Relaxed structures from a DFT study of interstitial H near the interface of HfO2 on Si(001)

They can include metastable forms and reference structures, such as a clean host or a free molecule. Learned potentials proposed many of the starting structures, and made any amorphous part.

A periodic cell (H5Hf39O90Si104, charge -1), relaxed in r2SCAN:
238
Lattice="10.8885 0 0 0 10.8885 0 -0.3885 -0.5417 31.6355" pbc="T T T"
O 1.311 9.345 0.141
O 1.189 4.144 0.252
Si 7.626 8.366 0.376
Si 0.148 10.481 0.405
Si 5.343 10.698 0.42
Si 2.401 3.067 0.537
Si 7.434 3.166 0.734
Si 5.822 4.962 0.724
Si 10.86 5.176 0.651
Si 2.374 8.216 0.678
Si 1.228 1.311 1.677
Si 9.31 9.472 1.686
Si 6.515 1.328 1.838
Si 9.291 4.022 1.928
Si 3.972 4.086 1.923
Si 6.7 6.778 1.891
Si 3.912 9.499 1.864
Si 1.123 6.741 1.956
Si 8.001 -0.025 3.106
Si 10.718 2.598 3.146
Si 2.54 0.008 3.172
Si 2.577 5.433 3.243
Si 5.279 8.123 3.193
Si 10.62 8.149 3.194
Si 5.236 2.674 3.301
Si 8.017 5.438 3.315
Si 9.339 1.303 4.542
Si 1.192 4.011 4.528
Si 1.143 9.521 4.525
Si 6.657 9.502 4.522
Si 3.877 1.308 4.609
Si 3.887 6.824 4.561
Si 9.376 6.787 4.635
Si 6.549 4.121 4.659
Si 5.284 -0.05 5.913
Si 10.686 -0.037 5.915
Si 2.522 2.667 5.943
Si 7.98 2.698 5.883
Si 10.753 5.394 5.923
Si 2.522 8.154 5.91
Si 8.002 8.16 5.934
Si 5.09 5.583 6.122
H 4.078 6.598 7.077
Si 1.158 1.314 7.285
Si 6.653 1.312 7.277
Si 3.884 3.986 7.337
Si 9.373 4.025 7.255
Si 1.214 6.758 7.297
Si 6.687 6.803 7.313
Si 3.914 9.48 7.265
Si 9.356 9.496 7.311
Si 2.557 -0.037 8.607
Si 10.718 2.691 8.645
Si 8.041 5.407 8.611
Si 5.256 8.112 8.63
Si 10.714 8.111 8.649
Si 7.988 -0.044 8.673
Si 5.285 2.645 8.657
Si 2.567 5.404 8.673
Si 3.887 1.301 10.013
Si 9.364 1.338 10.005
Si 1.181 4.045 10.036
Si 6.661 4.069 9.965
Si 9.363 6.743 10.026
Si 3.941 6.76 10.03
Si 1.218 9.485 9.979
Si 6.588 9.478 10.02
Si -0.126 -0.021 11.33
Si 8.02 2.74 11.34
Si 5.229 -0.047 11.388
Si 2.542 2.667 11.389
Si 5.308 5.386 11.373
Si 10.723 5.399 11.413
Si 2.571 8.135 11.362
Si 7.946 8.081 11.354
Si 6.583 1.421 12.629
Si 9.359 9.482 12.582
Si 3.94 4.021 12.723
Si 1.247 6.762 12.727
Si 1.199 1.312 12.79
Si 9.364 4.049 12.796
Si 6.628 6.717 12.803
Si 3.885 9.472 12.792
Si 7.991 0.034 13.806
Si 10.694 8.141 13.96
Si 5.274 2.689 14.138
Si 2.653 5.404 14.097
Si 5.224 8.071 14.143
Si 2.546 -0.04 14.196
Si -0.121 2.715 14.168
Si 7.998 5.361 14.209
Si 6.688 9.583 15.153
Si 9.244 1.309 15.302
Si 9.474 6.757 15.414
Si 1.124 9.412 15.436
Si 1.317 4.083 15.521
Si 3.967 1.295 15.572
Si 6.597 4.015 15.614
Si 3.927 6.714 15.645
Si 8.121 8.335 16.436
Si 10.331 10.595 16.561
Si 0.343 5.859 16.721
Si 1.988 7.61 16.664
Si 5.561 -0.024 16.752
Si 7.688 2.283 16.789
Si 2.918 2.957 16.898
Si 5.148 5.196 17.113
O 9.183 9.48 17.21
O 6.645 1.096 17.338
O 6.99 7.644 17.339
O 4.036 4.01 17.594
O 10.587 0.427 18.026
H 8.39 2.825 17.979
O 5.011 9.884 17.972
H 2.165 8.039 18.071
O -0.013 5.417 18.237
O 2.353 2.324 18.299
O 5.737 5.755 18.542
Hf 5.974 8.002 19.031
Hf 9.223 10.235 19.309
O 7.711 8.989 19.412
Hf 0.99 1.4 19.463
O 1.672 10.299 19.547
O 3.908 7.894 19.584
Hf 3.678 10.004 19.707
O 10.571 2.844 19.789
O 8.082 0.904 19.887
O 4.326 1.068 19.931
O 8.577 6.156 19.853
O 5.969 3.018 20.039
Hf 10.114 4.865 19.976
Hf 3.933 3.176 20.196
O 10.11 8.751 20.311
Hf 6.826 4.964 20.445
O 2.477 4.567 20.485
O 5.486 9.737 20.631
O 8.5 3.782 20.659
O 6.514 7.134 20.748
O 10.483 0.383 20.787
Hf 6.243 0.908 20.776
O 2.081 1.976 21.071
O 4.812 5.069 21.053
Hf 3.338 6.627 21.142
Hf 8.377 7.857 21.177
Hf 9.208 2.016 21.385
Hf 0.858 9.59 21.482
O 0.347 5.289 21.55
O 1.521 7.656 21.581
O 2.952 10.077 21.638
O 7.627 9.907 21.89
O 7.31 1.949 22.189
O 4.038 2.896 22.237
Hf 1.666 3.821 22.288
O 4.422 7.677 22.336
O 9.141 6.364 22.423
O 6.9 4.957 22.496
O 5.241 0.486 22.647
O -0.224 2.838 22.561
Hf 3.196 0.88 22.746
Hf 5.699 9.128 22.759
O 3.035 5.447 22.938
O 10.192 8.752 22.863
Hf 0.165 6.778 23.007
Hf 5.016 4.543 23.224
O 7.416 7.975 23.248
O 1.078 -0.225 23.26
O 9.226 0.782 23.402
O 2.042 2.275 23.687
Hf 8.623 9.769 23.722
Hf 7.84 6.02 24.024
Hf 0.211 1.496 24.094
Hf 6.788 1.5 24.102
O 0.867 5.056 24.068
O 1.646 7.745 24.347
O 5.982 3.257 24.396
O 6.677 10.367 24.429
O 3.307 -0.233 24.496
O 5.733 6.006 24.518
O 9.941 6.671 24.845
O 4.97 8.606 24.76
Hf 2.623 6.008 24.962
O 3.671 4.257 25.1
O 8.552 4.433 25.22
Hf 1.661 9.592 25.275
O 0.257 2.878 25.545
O 5.138 1.349 25.606
O 8.86 9.631 25.711
O 0.73 0.418 25.796
O 7.999 1.527 25.769
Hf 10.524 4.823 25.779
O 7.66 7.061 25.843
Hf 4.781 10.288 25.908
Hf 5.684 7.272 26.104
Hf 4.39 3.008 26.419
O 3.671 6.852 26.494
O 1.421 5.685 26.56
Hf 9.419 7.789 26.58
O 0.352 8.729 26.724
O 3.052 9.511 26.791
Hf 7.81 3.298 26.861
O 5.953 4.195 26.898
O 6.229 9.208 27.056
Hf 8.015 -0.129 27.325
O 2.517 2.707 27.349
Hf 0.487 1.841 27.367
O 9.787 3.399 27.362
O 9.898 6.01 27.517
O 9.825 0.515 27.867
O 4.504 0.33 27.951
O 7.106 1.705 28.029
Hf 2.367 6.695 28.141
O 6.128 6.74 28.114
O 8.911 8.917 28.221
O 1.44 0.239 28.553
O 7.838 4.331 28.745
O 3.694 5.294 28.678
Hf -0.066 9.741 28.707
O 4.746 2.956 28.764
Hf 3.126 9.953 28.83
Hf 5.871 4.897 28.892
Hf 10.108 4.643 29.03
O 1.634 8.486 29.003
O 0.542 2.992 29.094
O 6.935 -0.444 29.197
Hf 2.516 3.633 29.166
O 1.218 5.388 29.188
O 4.341 8.408 29.205
Hf 6.336 8.482 29.197
Hf 5.647 1.175 29.296
O 7.477 7.35 30.476
O 10.206 10.265 30.52
O 4.41 -0.059 30.621
O 2.78 2.424 30.734
O 5.365 4.86 30.797
H 7.239 2.286 30.879
O 9.767 5.118 30.913
H 2.638 7.001 31.152
O 6.059 8.995 31.545

A periodic cell (H5Hf39O90Si104, charge +1), relaxed in HSE06:
238
Lattice="10.8885 0 0 0 10.8885 0 -0.3885 -0.5417 31.6355" pbc="T T T"
O 6.603 9.653 0.074
O 1.424 9.404 0.18
O 1.243 4.187 0.319
Si 7.71 8.432 0.406
Si 0.219 10.493 0.399
Si 5.522 10.819 0.539
Si 2.439 3.094 0.558
Si 5.898 4.974 0.739
Si 0.017 5.215 0.656
Si 2.482 8.273 0.702
Si 7.53 3.203 0.804
Si 1.268 1.349 1.678
Si 9.407 9.495 1.724
Si 4.038 4.108 1.936
Si 6.767 6.816 1.886
Si 4.016 9.564 1.885
Si 6.658 1.392 1.977
Si 9.369 4.065 1.977
Si 1.205 6.784 1.951
Si 8.12 -0.005 3.171
Si 2.621 0.08 3.155
Si 10.78 2.62 3.173
Si 5.366 8.162 3.211
Si 10.7 8.161 3.213
Si 5.278 2.703 3.335
Si 2.631 5.459 3.256
Si 8.1 5.507 3.32
Si 1.259 4.025 4.539
Si 6.736 9.532 4.546
Si 1.194 9.611 4.476
Si 3.925 1.349 4.65
Si 9.43 1.323 4.594
Si 6.681 4.104 4.612
Si 4.016 6.795 4.576
Si 9.428 6.842 4.675
Si 2.798 8.417 5.703
Si 5.37 0.002 5.918
Si 8.043 2.698 5.926
Si 10.75 5.357 5.908
Si 10.762 -0.022 5.97
Si 2.569 2.708 5.978
Si 5.317 5.439 5.991
Si 8.029 8.183 5.974
H 1.877 7.587 6.709
Si 1.21 1.351 7.32
Si 6.691 1.353 7.316
Si 9.386 4.042 7.303
Si 3.941 4.061 7.33
Si 6.678 6.812 7.318
Si 9.389 9.513 7.336
Si 4.016 9.575 7.315
Si 1.012 6.546 7.549
Si 2.578 -0.014 8.641
Si 8.033 5.427 8.639
Si 8.02 -0.024 8.697
Si 5.303 2.688 8.679
Si 10.737 2.696 8.674
Si 5.292 8.136 8.666
Si 2.609 5.362 8.771
Si 10.675 8.142 8.752
Si 3.911 1.322 10.03
Si 9.383 1.351 10.036
Si 6.678 4.082 9.996
Si 1.246 9.5 10.01
Si 6.623 9.497 10.044
Si 1.187 4.013 10.092
Si 9.336 6.74 10.086
Si 3.958 6.793 10.067
Si -0.115 -0.014 11.35
Si 5.242 -0.038 11.398
Si 2.559 2.651 11.429
Si 8.033 2.748 11.36
Si 5.32 5.394 11.392
Si 10.73 5.401 11.438
Si 2.576 8.149 11.392
Si 7.935 8.086 11.399
Si 6.592 1.428 12.634
Si 9.364 9.49 12.594
Si 3.947 4.029 12.733
Si 1.25 6.766 12.742
Si 1.201 1.306 12.815
Si 9.369 4.049 12.814
Si 6.621 6.721 12.833
Si 3.894 9.484 12.805
Si 7.991 0.038 13.808
Si 10.691 8.141 13.963
Si 5.278 2.69 14.135
Si 2.651 5.404 14.098
Si 2.546 -0.045 14.207
Si -0.124 2.712 14.176
Si 7.996 5.359 14.216
Si 5.215 8.075 14.156
Si 6.68 9.589 15.149
Si 9.238 1.308 15.3
Si 9.464 6.762 15.409
Si 1.118 9.404 15.434
Si 1.31 4.084 15.508
Si 3.964 1.301 15.558
Si 6.592 4.015 15.609
Si 3.917 6.711 15.638
Si 8.102 8.334 16.431
Si 10.317 10.583 16.554
Si 5.544 -0.021 16.743
Si 0.327 5.851 16.705
Si 1.975 7.596 16.651
Si 7.678 2.28 16.778
Si 2.903 2.953 16.881
Si 5.132 5.192 17.099
O 9.171 9.472 17.189
O 6.631 1.098 17.306
O 6.959 7.653 17.317
O 4.017 4.01 17.546
O 4.981 9.895 17.949
O 10.571 0.412 18.009
H 8.38 2.816 17.967
H 2.163 8.02 18.054
O -0.044 5.397 18.204
O 2.331 2.304 18.261
O 5.718 5.749 18.519
Hf 5.956 7.992 19.031
Hf 9.209 10.22 19.296
Hf 0.977 1.387 19.448
O 7.701 8.968 19.401
O 1.651 10.285 19.524
O 3.886 7.882 19.561
Hf 3.654 9.99 19.698
O 10.553 2.825 19.773
O 8.557 6.137 19.842
O 8.064 0.878 19.877
O 4.308 1.05 19.94
O 5.949 3.001 20.03
Hf 10.088 4.843 19.95
Hf 3.924 3.159 20.213
O 10.091 8.735 20.29
Hf 6.807 4.943 20.443
O 2.461 4.548 20.48
O 8.482 3.763 20.635
O 5.466 9.711 20.604
O 6.498 7.115 20.734
O 10.469 0.367 20.764
Hf 6.225 0.877 20.769
O 4.791 5.046 21.045
O 2.069 1.966 21.051
Hf 3.309 6.601 21.122
Hf 8.364 7.835 21.16
Hf 9.186 1.998 21.362
O 0.316 5.264 21.526
Hf 0.829 9.562 21.458
O 1.49 7.632 21.565
O 2.915 10.066 21.619
O 7.585 9.886 21.884
O 7.291 1.924 22.171
O 4.026 2.868 22.238
Hf 1.629 3.798 22.271
O 4.389 7.658 22.307
O 9.107 6.34 22.41
O -0.249 2.808 22.544
O 6.874 4.935 22.487
O 5.222 0.456 22.633
Hf 3.179 0.862 22.722
Hf 5.672 9.091 22.737
O 10.147 8.722 22.828
O 3.012 5.424 22.919
Hf 0.127 6.752 22.985
Hf 4.994 4.519 23.216
O 7.392 7.957 23.24
O 1.041 -0.279 23.262
O 9.203 0.754 23.384
O 2.008 2.239 23.657
Hf 8.59 9.745 23.701
O 0.835 5.031 24.041
Hf 7.803 6.003 24.01
Hf 0.183 1.464 24.072
Hf 6.754 1.488 24.079
O 1.602 7.708 24.331
O 5.976 3.247 24.395
O 6.636 10.353 24.434
O 3.283 -0.265 24.469
O 5.7 5.986 24.504
O 4.95 8.566 24.736
O 9.899 6.64 24.826
Hf 2.588 5.97 24.925
O 3.641 4.225 25.074
O 8.518 4.41 25.197
Hf 1.627 9.571 25.21
O 0.213 2.841 25.526
O 5.1 1.338 25.578
O 7.966 1.509 25.749
Hf 10.478 4.782 25.748
O 8.832 9.597 25.688
O 0.714 0.392 25.779
Hf 4.794 10.265 25.845
O 7.616 7.017 25.853
Hf 5.64 7.238 26.098
Hf 4.348 2.985 26.403
O 1.378 5.611 26.516
O 3.621 6.793 26.486
Hf 9.385 7.757 26.55
O 0.318 8.708 26.706
O 3.054 9.436 26.718
Hf 7.762 3.292 26.834
O 5.901 4.188 26.892
O 6.193 9.179 27.035
Hf 7.999 -0.12 27.281
Hf 0.457 1.815 27.342
O 2.474 2.683 27.338
O 9.745 3.373 27.343
O 9.882 5.977 27.499
O 4.464 0.313 27.924
O 9.811 0.473 27.856
O 7.105 1.715 28.008
Hf 2.253 6.596 28.081
O 6.034 6.746 28.141
O 8.882 8.882 28.2
O 1.414 0.188 28.529
O 4.7 2.946 28.746
O 7.795 4.341 28.721
O 3.626 5.275 28.709
Hf -0.101 9.699 28.669
Hf 3.076 9.878 28.663
Hf 5.809 4.879 28.875
O 1.633 8.404 28.941
Hf 10.039 4.601 29.01
O 6.951 -0.431 29.135
O 0.492 2.945 29.085
Hf 2.465 3.591 29.159
O 1.152 5.321 29.175
Hf 6.39 8.504 29.163
Hf 5.62 1.156 29.251
O 4.444 8.635 29.395
O 7.511 7.421 30.513
O 10.238 10.205 30.525
O 4.687 0.211 30.839
O 2.763 2.426 30.75
O 5.405 4.82 30.813
O 9.779 5.087 30.927
H 7.382 2.287 30.986
H 2.737 7.042 31.188

A periodic cell (H5Hf39O90Si104, net moment 1 μB), relaxed in HSE06:
238
Lattice="10.8885 0 0 0 10.8885 0 -0.3885 -0.5417 31.6355" pbc="T T T"
O 1.326 9.372 0.184
O 1.185 4.173 0.294
Si 7.626 8.406 0.397
Si 0.153 10.499 0.4
Si 5.365 10.736 0.444
Si 2.394 3.098 0.549
Si 5.818 4.98 0.729
Si 10.86 5.211 0.654
Si 2.385 8.244 0.711
Si 7.437 3.195 0.769
Si 1.22 1.347 1.669
Si 9.318 9.499 1.697
Si 6.529 1.353 1.872
Si 3.967 4.115 1.94
Si 9.296 4.053 1.935
Si 6.662 6.816 1.887
Si 3.921 9.531 1.889
Si 1.128 6.766 1.977
Si 8.01 -0.006 3.124
Si 10.717 2.623 3.147
Si 2.543 0.066 3.155
Si 5.265 8.143 3.235
Si 10.614 8.173 3.199
Si 5.207 2.673 3.301
Si 2.578 5.459 3.274
Si 8.015 5.494 3.279
Si 9.348 1.325 4.547
Si 1.192 4.027 4.53
Si 6.655 9.526 4.532
Si 1.144 9.579 4.477
Si 3.864 1.328 4.639
Si 6.618 4.081 4.579
Si 3.898 6.817 4.628
Si 9.344 6.824 4.63
Si 5.284 -0.035 5.923
Si 10.691 -0.021 5.921
Si 7.997 2.701 5.909
Si 10.696 5.392 5.873
Si 7.974 8.181 5.949
Si 2.516 8.254 5.851
Si 2.513 2.703 5.961
Si 5.261 5.432 5.958
Si 0.959 7.023 7.07
Si 1.161 1.33 7.292
Si 6.649 1.324 7.291
Si 3.957 3.998 7.306
Si 9.364 4.053 7.275
Si 6.633 6.798 7.293
Si 3.906 9.505 7.278
Si 9.321 9.539 7.309
H 1.928 6.161 8.023
Si 2.551 -0.022 8.619
Si 10.709 2.695 8.644
Si 8.01 5.425 8.613
Si 5.252 8.129 8.639
Si 7.978 -0.017 8.675
Si 5.301 2.658 8.665
Si 10.648 8.19 8.668
Si 2.819 5.145 8.952
Si 3.893 1.31 10.01
Si 9.368 1.342 10.015
Si 6.667 4.071 9.977
Si 9.357 6.743 10.016
Si 1.222 9.494 9.981
Si 6.602 9.479 10.017
Si 1.169 3.967 10.098
Si 4.008 6.777 10.106
Si -0.122 -0.022 11.334
Si 8.028 2.74 11.342
Si 5.229 -0.054 11.376
Si 2.552 2.627 11.427
Si 5.348 5.378 11.414
Si 10.726 5.403 11.402
Si 2.562 8.138 11.362
Si 7.949 8.073 11.354
Si 6.587 1.414 12.616
Si 9.36 9.477 12.574
Si 3.946 4.012 12.724
Si 1.249 6.755 12.722
Si 1.204 1.28 12.814
Si 9.377 4.044 12.791
Si 6.66 6.711 12.827
Si 3.889 9.465 12.786
Si 7.992 0.027 13.793
Si 10.694 8.132 13.948
Si 5.28 2.677 14.127
Si 2.653 5.394 14.084
Si 5.23 8.063 14.133
Si 2.552 -0.067 14.203
Si -0.115 2.705 14.161
Si 8.023 5.351 14.215
Si 6.687 9.579 15.141
Si 9.248 1.298 15.284
Si 9.485 6.755 15.412
Si 1.124 9.388 15.428
Si 1.319 4.075 15.503
Si 3.971 1.286 15.554
Si 6.604 4.006 15.596
Si 3.931 6.699 15.619
Si 8.12 8.332 16.424
Si 10.331 10.581 16.55
Si 1.994 7.587 16.645
Si 5.559 -0.029 16.739
Si 0.347 5.845 16.709
Si 7.69 2.272 16.763
Si 2.918 2.947 16.875
Si 5.149 5.186 17.09
O 9.181 9.475 17.192
O 6.645 1.092 17.304
O 6.984 7.652 17.321
O 4.035 4.003 17.544
O 10.592 0.409 18.01
H 8.392 2.809 17.952
H 2.193 8.016 18.045
O 5.006 9.891 17.958
O -0.021 5.397 18.214
O 2.348 2.308 18.264
O 5.732 5.746 18.514
Hf 5.978 7.993 19.025
Hf 9.227 10.225 19.3
Hf 0.998 1.392 19.449
O 7.72 8.971 19.406
O 1.679 10.295 19.535
O 3.913 7.892 19.573
Hf 3.684 10 19.706
O 10.575 2.83 19.781
O 8.085 0.886 19.888
O 4.333 1.062 19.942
O 8.583 6.139 19.854
O 5.972 3.008 20.049
Hf 10.116 4.848 19.962
Hf 3.943 3.169 20.217
O 10.11 8.746 20.303
O 2.487 4.563 20.487
Hf 6.833 4.949 20.451
O 8.508 3.768 20.649
O 5.492 9.728 20.62
O 6.521 7.115 20.729
O 10.491 0.374 20.767
Hf 6.248 0.893 20.78
O 2.091 1.977 21.055
O 4.817 5.058 21.054
Hf 3.341 6.619 21.135
Hf 8.381 7.844 21.166
Hf 9.214 2.003 21.375
O 0.345 5.276 21.539
Hf 0.856 9.579 21.47
O 1.52 7.646 21.574
O 2.946 10.073 21.628
O 7.621 9.892 21.888
O 7.319 1.929 22.192
O 4.038 2.888 22.244
Hf 1.663 3.813 22.281
O 4.425 7.671 22.322
O 9.141 6.357 22.42
O 6.902 4.941 22.498
O 5.24 0.472 22.645
O -0.22 2.822 22.552
Hf 3.193 0.868 22.738
O 10.191 8.741 22.847
Hf 5.702 9.115 22.754
O 3.038 5.445 22.93
Hf 0.161 6.77 22.995
Hf 5.015 4.538 23.223
O 7.419 7.964 23.238
O 1.083 -0.24 23.257
O 9.241 0.762 23.392
O 2.039 2.261 23.672
Hf 8.622 9.758 23.71
Hf 7.842 6.013 24.019
Hf 0.213 1.484 24.084
Hf 6.773 1.491 24.1
O 0.87 5.051 24.058
O 1.636 7.737 24.343
O 5.96 3.244 24.407
O 6.68 10.359 24.422
O 3.31 -0.252 24.489
O 5.742 5.995 24.516
O 9.938 6.655 24.838
O 4.981 8.591 24.756
Hf 2.616 6.003 24.945
O 3.669 4.259 25.085
O 8.553 4.423 25.221
Hf 1.664 9.588 25.258
O 0.252 2.863 25.539
O 5.134 1.332 25.603
O 8.866 9.616 25.701
O 0.74 0.41 25.789
O 7.99 1.518 25.764
Hf 10.522 4.808 25.768
O 7.661 7.049 25.841
Hf 4.79 10.272 25.894
Hf 5.686 7.256 26.101
Hf 4.395 3.006 26.39
O 1.418 5.669 26.544
O 3.665 6.839 26.485
Hf 9.422 7.778 26.566
O 0.353 8.723 26.726
O 3.061 9.497 26.781
Hf 7.815 3.29 26.86
O 5.953 4.18 26.904
O 6.233 9.192 27.049
Hf 8.028 -0.132 27.31
O 2.526 2.699 27.338
Hf 0.498 1.832 27.356
O 9.793 3.394 27.359
O 9.908 5.997 27.51
O 4.514 0.312 27.945
O 9.839 0.5 27.858
O 7.125 1.699 28.029
Hf 2.345 6.666 28.113
O 6.121 6.731 28.119
O 8.917 8.907 28.209
O 1.447 0.223 28.55
O 7.836 4.326 28.741
O 3.689 5.286 28.672
Hf -0.058 9.728 28.688
O 4.746 2.944 28.767
Hf 3.131 9.933 28.796
Hf 5.863 4.882 28.886
Hf 10.11 4.634 29.022
O 1.654 8.463 28.987
O 0.549 2.984 29.083
O 6.95 -0.448 29.181
Hf 2.522 3.622 29.155
O 1.22 5.368 29.181
Hf 6.366 8.483 29.176
Hf 5.655 1.161 29.275
O 4.39 8.459 29.256
O 7.476 7.382 30.509
O 10.221 10.248 30.516
O 4.455 -0.002 30.664
O 2.772 2.458 30.758
O 5.363 4.84 30.802
H 7.259 2.303 30.928
O 9.781 5.131 30.912
H 2.646 7.023 31.193
O 6.091 9.048 31.608

A periodic cell (H5Hf39O90Si104, charge -1), relaxed in HSE06:
238
Lattice="10.8885 0 0 0 10.8885 0 -0.3885 -0.5417 31.6355" pbc="T T T"
O 1.33 9.36 0.179
O 1.19 4.143 0.284
Si 7.629 8.384 0.394
Si 0.163 10.491 0.415
Si 5.353 10.705 0.439
Si 2.407 3.079 0.56
Si 5.834 4.975 0.743
Si 10.877 5.19 0.665
Si 2.389 8.233 0.715
Si 7.444 3.182 0.767
Si 1.237 1.322 1.697
Si 9.318 9.485 1.694
Si 6.531 1.329 1.851
Si 9.309 4.034 1.94
Si 3.974 4.116 1.938
Si 6.696 6.799 1.912
Si 3.924 9.511 1.903
Si 1.144 6.749 1.983
Si 8.01 -0.02 3.124
Si 2.542 0.023 3.195
Si 10.73 2.611 3.163
Si 5.279 8.126 3.242
Si 10.622 8.158 3.195
Si 5.216 2.66 3.278
Si 2.597 5.456 3.29
Si 8.049 5.469 3.308
Si 1.199 4.025 4.545
Si 1.144 9.519 4.525
Si 6.664 9.515 4.543
Si 3.873 1.332 4.628
Si 9.354 1.306 4.551
Si 6.619 4.056 4.578
Si 3.918 6.816 4.651
Si 9.392 6.808 4.652
Si 5.29 -0.016 5.915
Si 10.695 -0.035 5.929
Si 8.002 2.689 5.908
Si 10.765 5.41 5.939
Si 2.517 8.183 5.93
Si 8.01 8.17 5.945
Si 2.532 2.704 5.968
Si 5.277 5.424 5.968
Si 1.153 1.341 7.291
Si 6.648 1.327 7.297
Si 9.377 4.042 7.266
Si 3.908 4.065 7.327
Si 1.213 6.782 7.319
Si 6.697 6.761 7.27
Si 9.346 9.515 7.327
Si 3.875 9.567 7.251
H 4.097 6.96 7.423
Si 5.039 7.922 8.431
Si 2.538 0.005 8.623
Si 10.692 2.684 8.649
Si 8.042 5.415 8.616
Si 7.939 -0.071 8.696
Si 5.274 2.68 8.656
Si 2.552 5.417 8.701
Si 10.704 8.127 8.66
Si 6.48 9.38 9.918
Si 3.888 1.321 10.016
Si 9.332 1.325 9.998
Si 1.165 4.033 10.025
Si 6.657 4.082 9.969
Si 9.352 6.758 10.03
Si 1.212 9.501 9.982
Si 3.901 6.743 10.095
Si 5.236 -0.073 11.341
Si 10.742 -0.017 11.326
Si 8.007 2.738 11.335
Si 7.903 8.098 11.314
Si 2.531 2.671 11.386
Si 5.304 5.383 11.391
Si 10.715 5.402 11.4
Si 2.55 8.153 11.38
Si 6.561 1.408 12.601
Si 9.328 9.475 12.555
Si 3.927 4.017 12.721
Si 1.227 6.766 12.724
Si 1.183 1.315 12.78
Si 9.355 4.051 12.783
Si 6.628 6.729 12.793
Si 3.88 9.492 12.781
Si 7.975 0.034 13.782
Si 10.664 8.143 13.94
Si 5.26 2.677 14.118
Si 2.64 5.407 14.083
Si 5.212 8.077 14.123
Si 2.533 -0.035 14.182
Si -0.133 2.719 14.155
Si 7.989 5.366 14.192
Si 6.674 9.587 15.137
Si 9.232 1.305 15.276
Si 9.459 6.761 15.401
Si 1.105 9.409 15.408
Si 1.306 4.087 15.504
Si 3.953 1.296 15.556
Si 6.581 4.016 15.584
Si 3.918 6.714 15.62
Si 8.109 8.343 16.418
Si 10.318 10.593 16.545
Si 1.976 7.608 16.631
Si 5.546 -0.02 16.735
Si 7.672 2.283 16.749
Si 0.33 5.86 16.701
Si 2.911 2.963 16.879
Si 5.139 5.199 17.091
O 9.17 9.485 17.198
O 6.63 1.103 17.305
O 6.981 7.665 17.331
O 4.027 4.016 17.566
H 8.373 2.82 17.942
O 10.586 0.416 18.012
H 2.168 8.04 18.034
O 5.004 9.9 17.968
O -0.031 5.418 18.215
O 2.346 2.326 18.278
O 5.731 5.755 18.519
Hf 5.974 8.004 19.023
Hf 9.222 10.232 19.299
Hf 0.992 1.399 19.445
O 7.714 8.981 19.417
O 1.676 10.306 19.542
O 3.908 7.904 19.58
Hf 3.682 10.01 19.707
O 10.572 2.841 19.784
O 8.08 0.893 19.894
O 4.325 1.074 19.949
O 8.581 6.15 19.866
Hf 10.116 4.86 19.96
O 5.964 3.017 20.058
Hf 3.931 3.181 20.205
O 10.104 8.758 20.313
Hf 6.827 4.962 20.449
O 2.481 4.578 20.492
O 8.503 3.778 20.645
O 5.487 9.745 20.631
O 6.516 7.125 20.732
O 10.486 0.385 20.77
Hf 6.241 0.912 20.785
O 2.082 1.989 21.056
O 4.813 5.071 21.056
Hf 3.34 6.632 21.141
Hf 8.373 7.853 21.172
Hf 9.212 2.015 21.374
O 0.34 5.286 21.545
Hf 0.854 9.592 21.475
O 1.517 7.658 21.58
O 2.943 10.084 21.632
O 7.619 9.897 21.899
O 7.321 1.939 22.198
O 4.025 2.906 22.24
Hf 1.663 3.824 22.285
O 4.424 7.683 22.33
O 9.141 6.371 22.432
O 6.899 4.953 22.5
O -0.224 2.832 22.556
O 5.239 0.491 22.65
Hf 3.19 0.882 22.738
Hf 5.7 9.129 22.761
O 3.036 5.457 22.937
O 10.195 8.753 22.862
Hf 0.163 6.78 23.003
Hf 5.012 4.549 23.223
O 7.414 7.97 23.246
O 1.084 -0.223 23.258
O 9.238 0.77 23.404
O 2.037 2.273 23.676
Hf 8.621 9.764 23.719
Hf 7.842 6.018 24.028
Hf 0.211 1.496 24.089
Hf 6.776 1.499 24.108
O 0.871 5.062 24.068
O 1.641 7.747 24.349
O 5.95 3.246 24.401
O 6.677 10.368 24.425
O 3.314 -0.238 24.492
O 5.746 6 24.524
O 9.943 6.663 24.849
O 4.981 8.6 24.766
Hf 2.618 6.014 24.957
O 3.671 4.27 25.094
O 8.556 4.429 25.234
Hf 1.666 9.598 25.267
O 0.257 2.875 25.545
O 5.141 1.34 25.621
O 8.856 9.622 25.711
O 0.741 0.422 25.791
O 7.988 1.525 25.775
Hf 10.529 4.82 25.781
O 7.667 7.058 25.846
Hf 4.786 10.279 25.907
Hf 5.693 7.266 26.11
Hf 4.401 3.017 26.4
O 3.675 6.847 26.493
O 1.427 5.686 26.559
Hf 9.428 7.786 26.576
O 0.351 8.74 26.72
O 3.057 9.513 26.787
Hf 7.827 3.289 26.879
O 5.966 4.176 26.912
O 6.229 9.194 27.061
Hf 8.03 -0.136 27.329
O 2.536 2.705 27.348
Hf 0.505 1.839 27.363
O 9.806 3.404 27.369
O 9.913 6.008 27.521
O 9.841 0.511 27.865
O 4.52 0.31 27.96
O 7.131 1.694 28.047
Hf 2.378 6.68 28.137
O 6.133 6.73 28.124
O 8.928 8.919 28.217
O 1.452 0.232 28.551
O 3.708 5.279 28.678
Hf -0.055 9.739 28.702
O 4.759 2.942 28.78
O 7.849 4.324 28.752
Hf 3.132 9.942 28.819
Hf 5.878 4.882 28.903
Hf 10.13 4.643 29.035
O 1.645 8.474 28.989
O 0.561 2.99 29.088
O 6.945 -0.459 29.195
Hf 2.534 3.621 29.171
O 1.24 5.375 29.19
O 4.35 8.41 29.217
Hf 6.338 8.475 29.199
Hf 5.661 1.158 29.295
O 7.475 7.366 30.5
O 10.236 10.257 30.526
O 4.431 -0.053 30.642
O 2.781 2.438 30.76
O 5.386 4.852 30.813
H 7.254 2.305 30.916
O 9.799 5.124 30.921
H 2.655 7.026 31.189
O 6.065 9.005 31.576
